Relaxed surfaces of GaSi2Fe3 (P4/mmm)

Miller indices refer to the conventional cell with roughly a = 2.8 Å, c = 8.5 Å. A slab's termination, or an adsorbate's site, needn't be the most stable one. Unless it was free, the lattice is the bulk crystal's, which may come from another functional.

A (103) slab (18 Fe, 6 Ga and 12 Si atoms), relaxed in r2SCAN:
36
Lattice="2.7525 0 0 0 11.7825 0 0 0 24.1421" pbc="T T F"
Ga 0 6.006 6.925
Si 0 2.024 7.148
Fe 1.376 3.93 7.107
Fe 1.376 0.071 7.229
Si 0 9.946 7.207
Fe 1.376 8.064 7.259
Si 0 0.121 9.116
Fe 1.376 2.019 9.075
Ga 0 4.089 9.09
Si 0 8.012 9.129
Fe 1.376 6.14 9.203
Fe 1.376 9.94 9.182
Fe 1.376 0.078 11.009
Ga 0 2.143 11.091
Si 0 6.089 11.088
Fe 1.376 8.023 11.099
Si 0 9.969 11.101
Fe 1.376 4.204 11.154
Si 0 4.159 13.041
Fe 1.376 6.105 13.043
Fe 1.376 9.924 12.988
Ga 0 0.202 13.051
Fe 1.376 2.267 13.133
Si 0 8.039 13.054
Fe 1.376 7.988 14.939
Si 0 2.225 15.026
Fe 1.376 4.188 14.96
Si 0 6.116 15.013
Fe 1.376 0.327 15.068
Ga 0 10.039 15.052
Fe 1.376 2.274 16.913
Si 0 4.182 16.935
Fe 1.376 6.064 16.883
Si 0 0.321 16.994
Fe 1.376 10.198 17.035
Ga 0 8.122 17.217

A (110) slab (18 Fe, 6 Ga and 12 Si atoms), relaxed in r2SCAN:
36
Lattice="3.8926 0 0 0 8.4048 0 0 0 23.8716" pbc="T T F"
Ga 0 0 6.848
Fe 1.946 1.526 7.073
Si 0 2.838 7.083
Si 0 5.567 7.083
Fe 1.946 6.878 7.073
Fe 1.946 4.202 7.155
Ga 1.946 0 8.955
Fe 0 1.52 9.036
Si 1.946 2.819 9.015
Si 1.946 5.586 9.015
Fe 0 6.885 9.036
Fe 0 4.202 9.07
Ga 0 0 10.961
Fe 1.946 1.523 10.956
Si 0 2.819 10.97
Fe 1.946 4.202 10.971
Si 0 5.586 10.97
Fe 1.946 6.882 10.956
Ga 1.946 0 12.911
Fe 0 1.523 12.916
Si 1.946 2.819 12.901
Fe 0 4.202 12.9
Si 1.946 5.586 12.901
Fe 0 6.882 12.916
Fe 1.946 1.52 14.835
Fe 1.946 4.202 14.801
Fe 1.946 6.885 14.835
Ga 0 0 14.916
Si 0 2.819 14.856
Si 0 5.586 14.856
Fe 0 4.202 16.716
Fe 0 1.526 16.799
Si 1.946 2.838 16.788
Si 1.946 5.567 16.788
Fe 0 6.878 16.799
Ga 1.946 0 17.023

A (001) slab (12 Fe, 4 Ga and 8 Si atoms), relaxed in r2SCAN:
24
Lattice="3.8926 0 0 0 3.8926 0 0 0 30.9496" pbc="T T F"
Ga 0 0 7.215
Fe 1.946 0 8.629
Fe 0 1.946 8.629
Si 1.946 1.946 9.829
Si 0 0 9.925
Fe 1.946 0 11.277
Fe 0 1.946 11.277
Si 1.946 1.946 12.646
Si 0 0 12.656
Fe 1.946 0 13.942
Fe 0 1.946 13.942
Ga 0 0 15.475
Ga 1.946 1.946 15.474
Fe 1.946 0 17.007
Fe 0 1.946 17.007
Si 0 0 18.304
Si 1.946 1.946 18.294
Fe 1.946 0 19.673
Fe 0 1.946 19.673
Si 1.946 1.946 21.024
Si 0 0 21.121
Fe 1.946 0 22.321
Fe 0 1.946 22.321
Ga 1.946 1.946 23.735

A (112) slab (18 Fe, 6 Ga and 12 Si atoms), relaxed in r2SCAN:
36
Lattice="3.8926 0 0 0 9.2625 0 0 0 25.2144" pbc="T T F"
Fe 0 0.618 7.376
Si 1.946 1.919 7.602
Ga 0 7.549 8.026
Fe 0 3.023 8.342
Si 1.946 4.282 8.748
Fe 1.946 9.12 8.706
Fe 0 5.43 9.297
Si 0 0.988 9.523
Ga 1.946 6.83 9.782
Fe 1.946 2.182 10.044
Fe 0 8.177 10.547
Si 0 3.439 10.609
Si 1.946 0.085 11.095
Fe 1.946 4.623 11.105
Ga 0 5.993 11.688
Fe 0 1.355 11.769
Si 1.946 2.635 12.347
Fe 1.946 7.369 12.319
Fe 0 3.795 12.896
Si 0 8.528 12.867
Fe 1.946 0.546 13.446
Ga 1.946 5.17 13.526
Si 0 1.816 14.119
Fe 0 6.54 14.109
Si 1.946 7.724 14.606
Fe 1.946 2.986 14.668
Fe 0 8.981 15.17
Ga 0 4.333 15.432
Si 1.946 0.912 15.691
Fe 1.946 5.733 15.917
Fe 0 2.044 16.508
Si 0 6.882 16.466
Fe 1.946 8.141 16.873
Ga 1.946 3.614 17.189
Si 0 9.244 17.613
Fe 1.946 1.283 17.838
